Relaxed structures from a DFT study of a Ga dangling bond (backed by two As and one O) near the interface of Al2O3 on cation-terminated In0.5Ga0.5As(001)

They can include metastable forms and reference structures, such as a clean host or a free molecule. Learned potentials proposed many of the starting structures, and made any amorphous part.

A periodic cell (Al116As96Ga56H3In56O196, charge -1), relaxed in HSE06:
523
Lattice="11.849 11.7451 0 -11.849 11.7451 0 0.4268 0.5867 31.418" pbc="T T T"
In -5.336 5.657 0.026
Ga -2.8 3.14 0.096
O -3.986 10.557 0.138
O 7.895 10.602 0.138
In 0.504 11.835 0.105
In -11.255 11.923 0.139
Ga -2.764 14.876 0.085
In -5.383 17.37 0.072
In -0.41 6.448 0.184
Ga 2.689 15.048 0.25
In -0.437 18.382 0.285
In -5.693 11.785 0.512
In 6.136 11.774 0.475
Ga -2.868 9.24 0.831
Ga 2.919 9.122 0.858
Ga -8.897 9.177 0.855
Ga 8.995 9.292 0.872
As 4.474 4.504 1.462
As 4.406 16.488 1.526
As -1.574 4.655 1.688
As -4.147 13.527 1.685
As 7.645 13.528 1.668
As -9.877 13.556 1.654
As -1.575 16.459 1.657
As -4.294 7.435 1.775
As 1.582 7.36 1.776
As 1.715 13.404 1.842
As -4.276 19.223 1.752
As 1.567 19.222 1.822
As -1.268 10.721 1.883
As 10.591 10.797 1.874
As 4.442 10.585 2.023
As -7.406 10.624 2.057
In 0.191 3.112 3.022
Ga 3.236 5.954 3.093
In -5.82 15.022 3.137
In 0.067 14.962 3.11
In 5.946 15.003 3.078
Ga -2.776 12.077 3.226
Ga 9.061 12.103 3.236
Ga 3.116 17.829 3.195
Ga -2.922 6.041 3.26
In -5.823 8.948 3.287
In 6.046 8.939 3.296
In 0.138 9.027 3.261
Ga -2.929 17.831 3.257
In 0.115 20.878 3.313
Ga -8.895 12.145 3.364
Ga 3.035 12.063 3.405
As 1.747 4.595 4.593
As -4.176 10.513 4.633
As 7.667 10.532 4.636
As 1.71 16.365 4.636
As -1.467 1.847 4.683
As -4.301 4.602 4.702
As -1.504 7.548 4.678
As 4.371 7.542 4.698
As -7.483 7.582 4.742
As -7.343 13.52 4.713
As 4.488 13.533 4.721
As -1.49 13.565 4.717
As -4.235 16.366 4.744
As -1.505 19.33 4.682
As -10.127 10.539 4.8
As 1.709 10.489 4.77
In 0.073 0.304 6.148
Ga 3.09 3.2 6.144
In 0.165 6.083 6.074
Ga -2.846 9.054 6.135
Ga 8.995 9.073 6.146
In -5.784 11.978 6.12
In 0.086 12.019 6.137
In 6.071 11.985 6.128
In 0.132 17.871 6.112
Ga -2.866 3.211 6.176
In -5.84 6.119 6.164
In 6.017 6.124 6.156
Ga 3.077 9.037 6.207
Ga -8.788 9.076 6.24
Ga -2.854 14.956 6.219
Ga 3.066 14.951 6.165
As 1.707 1.74 7.623
As -1.47 4.683 7.608
As 4.428 4.667 7.641
As -4.232 7.605 7.616
As 1.687 7.567 7.632
As 7.616 7.611 7.621
As -7.383 10.549 7.648
As -1.499 10.537 7.614
As 4.458 10.541 7.626
As 10.348 10.552 7.62
As -4.22 13.447 7.646
As 1.699 13.469 7.623
As 7.634 13.458 7.639
As -1.46 16.431 7.64
As 4.419 16.412 7.648
As 1.684 19.328 7.654
In 0.101 3.196 9.087
Ga -2.84 6.145 9.069
Ga 3.068 6.123 9.097
In -5.819 9.062 9.109
In 0.086 9.057 9.071
In 6.028 9.069 9.105
Ga -8.781 12.016 9.087
Ga -2.852 11.989 9.107
Ga 3.074 12.004 9.084
Ga 8.995 11.996 9.111
In -5.818 14.94 9.088
In 0.109 14.936 9.102
In 6.033 14.94 9.089
Ga -2.847 17.897 9.081
Ga 3.062 17.873 9.109
In 0.078 20.819 9.084
As -4.212 4.685 10.546
As -10.174 10.546 10.545
As 1.675 10.538 10.538
As -4.215 16.429 10.549
As 1.677 4.688 10.564
As -1.487 7.591 10.573
As 4.439 7.577 10.572
As -4.219 10.521 10.58
As 7.626 10.527 10.581
As -7.421 13.488 10.566
As -1.482 13.462 10.58
As 4.429 13.484 10.562
As 10.367 13.469 10.579
As 1.681 16.431 10.575
As -1.491 19.342 10.581
As 4.441 19.321 10.579
Ga -2.844 3.228 12.013
Ga 3.047 3.225 12.002
Ga -2.87 9.034 12.037
Ga 3.022 9.04 11.973
Ga 8.976 9.04 12.041
In -5.789 12.043 12.014
In 6.06 12.044 12.019
Ga -2.844 14.972 12.012
Ga 3.053 14.966 12.005
Ga 3.02 20.789 11.975
In -5.783 6.137 12.063
In 0.108 6.143 12.073
In 6.062 6.14 12.061
In 0.106 11.99 12.059
In 11.953 11.998 12.062
In 0.105 17.89 12.076
As -7.44 10.515 13.364
As 4.41 10.513 13.363
As 1.667 1.811 13.488
As -1.474 4.652 13.543
As 4.432 4.661 13.487
As -1.517 10.492 13.499
As 10.33 10.497 13.501
As -4.212 13.549 13.486
As 1.667 13.552 13.486
As 7.637 13.55 13.489
As -1.476 16.397 13.543
As 4.436 16.404 13.49
As -4.185 7.576 13.581
As 1.678 7.64 13.551
As -4.188 19.323 13.581
As 1.677 19.387 13.553
Ga -8.764 12.016 14.769
Ga 3.086 12.015 14.768
Ga 3.067 6.12 14.941
In -5.852 9.137 14.882
In 5.998 9.138 14.885
Ga -2.852 12.036 14.895
Ga 8.998 12.039 14.9
Ga 3.068 17.866 14.94
In -5.862 14.944 14.994
In 5.988 14.943 14.998
In 0.096 3.224 15.087
Ga -2.814 6.065 15.074
In -0.026 8.998 15.052
In 0.095 14.968 15.083
Ga -2.816 17.812 15.074
In -0.026 20.748 15.053
As -10.248 10.712 16.229
As 1.603 10.707 16.223
As -4.396 10.767 16.306
As 7.454 10.766 16.312
As -7.324 13.232 16.338
As 4.524 13.23 16.338
As 4.512 7.574 16.381
As 4.51 19.32 16.381
As 1.77 4.707 16.492
As -1.473 13.352 16.486
As 10.378 13.354 16.491
As -4.202 16.29 16.531
As 7.649 16.29 16.531
As 1.77 16.45 16.488
As -1.446 7.449 16.678
As -1.447 19.196 16.677
Ga 2.906 9.058 17.415
Ga 2.905 20.805 17.415
Ga -3.086 9.114 17.491
Ga 8.764 9.115 17.5
Ga -8.765 14.662 17.64
Ga 3.081 14.66 17.639
In -5.429 6.449 17.796
In -5.428 18.196 17.799
In 0.418 0.516 18.02
In 0.419 12.258 18.007
Ga -2.976 14.571 18.009
Ga 8.875 14.573 18.01
O 1.541 8.003 18.166
O 1.539 19.751 18.166
In 0.5 6.197 18.303
In -5.753 12.145 18.282
In 6.097 12.146 18.283
In 0.5 17.942 18.295
O -4.46 8.163 18.388
O 7.391 8.163 18.395
O 1.633 2.135 18.594
O 1.628 13.877 18.592
O -3.997 13.246 18.933
O 7.854 13.246 18.933
H -2.207 3.716 19.033
O -7.501 15.085 18.958
O 4.344 15.085 18.955
H -2.207 15.455 19.033
O -9.006 10.02 19.097
O 2.841 10.022 19.093
O -3.08 10.164 19.113
O 8.772 10.161 19.124
O 3.391 6.025 19.524
O 3.385 17.77 19.521
Al 1.38 8.992 19.594
O -7.485 12.454 19.609
O 4.364 12.454 19.604
Al 1.38 20.736 19.597
O -6.094 10.265 19.672
O 5.752 10.261 19.675
O 0.745 4.64 19.771
Al 4.597 4.843 19.802
Al -4.607 9.301 19.75
Al 7.242 9.302 19.759
O -0.311 9.356 19.849
O 0.735 16.379 19.759
Al 4.592 16.589 19.799
O -5.765 17.584 19.791
O 6.08 17.583 19.787
O -0.188 11.782 19.929
O 11.663 11.783 19.941
O -0.311 21.101 19.856
Al 1.18 2.973 20.078
Al -1.638 10.647 20.123
Al 10.216 10.648 20.132
Al -7.78 10.797 20.149
Al 4.067 10.797 20.146
Al 1.175 14.715 20.076
O -0.037 6.971 20.47
O -0.036 18.716 20.467
Al -7.443 14 20.586
Al 4.401 14.001 20.583
O -0.353 2.514 20.818
Al -3.812 13.232 20.754
Al 8.035 13.23 20.753
O -0.353 14.256 20.834
O -5.547 13.966 20.903
O 6.3 13.963 20.904
Al 3.123 6.82 21.002
O 2.297 8.328 20.952
Al 3.121 18.562 21.003
O 2.296 20.073 20.955
O 2.63 2.943 21.096
O -2.252 12.242 21.109
O 9.598 12.24 21.116
O 2.624 14.689 21.093
O -4.631 8.216 21.186
O 7.223 8.213 21.194
Al 0.483 17.269 21.241
Al 0.479 5.527 21.254
Al -0.813 8.352 21.337
Al -0.808 20.094 21.342
Al -5.626 6.719 21.354
Al 6.227 6.716 21.36
O -2.232 9.541 21.397
O -7.067 15.779 21.388
O 4.777 15.776 21.384
O -2.229 21.286 21.41
O -3.249 14.848 21.505
O 8.595 14.849 21.501
Al -0.393 12.59 21.612
Al 11.448 12.602 21.631
O -8.626 10.632 21.801
O 3.218 10.633 21.795
Al -1.526 3.292 21.936
O 7.371 11.934 21.917
O -4.473 11.951 21.936
Al -5.106 15.437 21.913
Al 6.735 15.442 21.918
O 2.147 5.675 21.999
O 4.581 6.936 21.987
Al -1.522 15.036 21.956
O 2.143 17.411 21.99
O 4.577 18.68 21.982
O -0.871 4.917 22.237
O -7.509 12.95 22.183
O 4.333 12.949 22.174
O -0.858 16.663 22.231
O -4.88 17.186 22.35
Al 3.099 4.095 22.44
O -10.569 12.677 22.386
O 1.275 12.682 22.387
Al 3.093 15.837 22.439
O 6.949 17.194 22.358
O -1.931 7.401 22.459
Al -3.328 8.562 22.484
O 0.369 9.055 22.524
Al 2.184 9.263 22.464
O -1.921 19.139 22.471
Al -3.324 20.295 22.492
O 0.373 20.792 22.532
Al 2.189 21.005 22.469
Al -5.833 12.845 22.63
Al 6.013 12.837 22.61
Al -2.831 11.507 22.801
Al 9.011 11.484 22.793
Al -8.947 12.118 22.824
Al 2.898 12.118 22.821
O -0.947 11.444 22.996
O 10.898 11.434 23.012
O -0.814 2.311 23.234
O -0.811 14.09 23.275
O -5.286 14.447 23.361
O 6.554 14.437 23.356
Al -1.561 6.046 23.49
Al -1.528 17.782 23.492
O 1.626 3.756 23.596
O 2.911 8.115 23.625
O -3.267 9.976 23.648
O 1.638 15.498 23.615
O 2.914 19.855 23.629
O 4.178 4.771 23.705
O 8.577 9.957 23.657
O 4.183 16.512 23.698
Al 1.061 2.071 23.779
Al 3.827 6.576 23.793
O -4.228 7.712 23.822
O 7.627 7.682 23.829
Al -0.012 10.236 23.804
Al 1.058 13.814 23.792
Al 3.839 18.317 23.807
Al -0.011 21.97 23.813
O 8.872 12.891 23.94
Al -4.58 6.017 24.05
O -2.961 12.907 23.96
Al -4.502 17.721 24.028
O 1.821 10.343 24.053
O 1.822 22.084 24.061
O -2.895 5.208 24.244
O -2.851 16.915 24.24
O -0.078 6.375 24.424
O -5.643 12.226 24.405
O 6.205 12.2 24.375
O -9.024 13.047 24.364
O 2.823 13.031 24.363
O -0.063 18.11 24.446
Al -4.464 13.527 24.595
Al 7.371 13.508 24.586
Al 1.195 5.121 24.705
Al 1.217 16.859 24.732
O 5.316 18.588 24.719
O 5.274 6.814 24.76
Al 10.326 13.423 24.895
Al -1.513 13.452 24.933
Al 8.199 8.943 25.092
Al -3.654 8.967 25.081
Al 2.427 8.993 25.085
Al 2.427 20.728 25.089
O 0.261 1.473 25.226
O 2.636 5.958 25.238
O -0.796 9.583 25.229
O 0.266 13.211 25.243
Al 5.048 16.389 25.246
O 6.801 16.539 25.235
O -5.018 16.558 25.246
O 2.657 17.701 25.246
O -0.793 21.311 25.239
Al -6.782 16.478 25.255
O 6.381 9.55 25.394
O -5.479 9.586 25.399
O -2.355 7.597 25.533
O -2.346 19.316 25.545
O -1.608 3.363 25.742
Al -3.315 4.157 25.705
Al -0.429 7.794 25.693
Al -3.282 15.904 25.737
Al -0.417 19.522 25.705
O -1.579 15.127 25.817
Al -6.428 8.189 25.887
Al 5.413 8.172 25.907
Al 6.116 11.233 25.867
Al -5.743 11.263 25.904
Al 3.72 13.211 25.89
Al -8.133 13.263 25.887
O -3.977 14.281 26.045
O 7.86 14.269 26.03
O -7.224 14.838 25.997
O 4.637 14.78 25.971
O 1.27 8.331 26.202
O 3.745 8.78 26.208
O 1.273 20.069 26.208
O 3.751 20.524 26.207
O 1.055 4.311 26.283
O -2.077 12.274 26.309
O 9.777 12.257 26.285
O 1.063 16.065 26.316
O 4.614 11.821 26.544
O -7.242 11.887 26.576
O -3.24 9.737 26.666
O 8.625 9.711 26.678
Al -1.542 10.529 26.692
Al 10.316 10.521 26.698
Al 0.765 1.063 26.827
Al 0.77 12.807 26.846
O 4.535 5.411 26.918
O 4.541 17.117 26.892
Al -0.429 3.65 27.029
Al 2.625 5.149 26.972
O -0.691 6.603 27.026
Al -2.455 6.676 27.035
Al 2.642 16.865 27.026
O -5.269 7.491 27.069
O 6.585 7.497 27.096
O 0.28 11.191 27.061
O 2.423 13.24 27.129
O -9.444 13.301 27.12
Al -0.391 15.422 27.114
O -0.686 18.335 27.062
Al -2.45 18.427 27.062
O 0.291 22.935 27.058
O -3.135 5.078 27.234
O 6.989 12.062 27.215
O -4.885 12.105 27.255
O -3.121 16.831 27.262
Al -3.365 13.074 27.404
Al 8.484 13.064 27.383
Al 2.612 8.126 27.59
Al 2.627 19.858 27.593
Al 4.867 15.424 27.742
Al -6.989 15.472 27.752
O -0.282 2.068 27.855
O -0.268 13.82 27.885
O 1.922 6.467 27.983
Al -4.202 8.87 28.01
Al 7.651 8.873 28.03
O 1.941 18.217 27.981
Al 5.606 18.104 28.119
O 3.098 3.903 28.246
Al 5.611 6.376 28.16
O -1.025 9.494 28.196
O 3.122 15.568 28.213
O -0.995 21.242 28.222
Al 0.241 6.193 28.446
O -2.983 7.501 28.434
O 4.178 7.609 28.402
O -5.775 9.72 28.417
O 6.073 9.742 28.425
Al 5.452 12.12 28.364
Al -6.43 12.201 28.393
O 4.184 19.324 28.398
O -6.967 13.926 28.548
O 4.934 13.85 28.469
O -3.127 14.468 28.523
O 8.678 14.452 28.508
O -5.584 16.411 28.483
O 6.251 16.4 28.476
Al 0.284 17.969 28.459
O -2.961 19.252 28.463
O -0.233 4.498 28.577
Al 0.389 10.413 28.607
Al 0.415 22.179 28.617
O 1.985 9.542 28.685
Al -3.843 16.021 28.74
Al 7.99 16.013 28.714
O -0.062 16.254 28.699
O 2.003 21.293 28.678
Al 3.108 13.704 28.765
Al -8.8 13.751 28.763
O -2.592 12.122 28.879
O 9.298 12.112 28.858
O 3.743 11.911 29.148
O -8.158 11.962 29.152
Al -1.188 13.11 29.266
Al 10.69 13.104 29.263
Al -1.853 8.498 29.442
Al -6.633 8.585 29.413
Al 5.223 8.6 29.427
O -3.396 9.549 29.478
O 8.467 9.556 29.491
Al -1.838 20.256 29.459
O -0.435 7.242 29.611
O -5.661 7.131 29.748
O -0.039 11.749 29.736
O -0.385 18.959 29.683
O 0.035 23.542 29.74
O 6.212 7.16 29.762
Al -8.798 10.505 29.765
Al 3.048 10.489 29.769
Al -3.775 11.193 29.794
Al 8.118 11.207 29.798
O 6.548 12.045 29.843
O 1.721 2.311 29.92
O -5.339 12.056 29.867
O 1.739 13.868 29.919
Al 0.525 3.62 29.957
Al 0.664 15.277 30.034
O -3.55 4.778 30.441
Ga 3.041 5.389 30.387
O -3.516 16.52 30.45
O -0.985 2.704 30.539
O -7.636 9.412 30.567
O 4.205 9.398 30.58
O -0.938 14.421 30.56
O 1.159 5.092 30.684
H 4.152 14.975 30.696
O 1.52 16.377 31.082
O -1.419 8.758 31.173
O -1.391 20.571 31.18
O -9.674 10.785 31.256
O 2.172 10.773 31.26
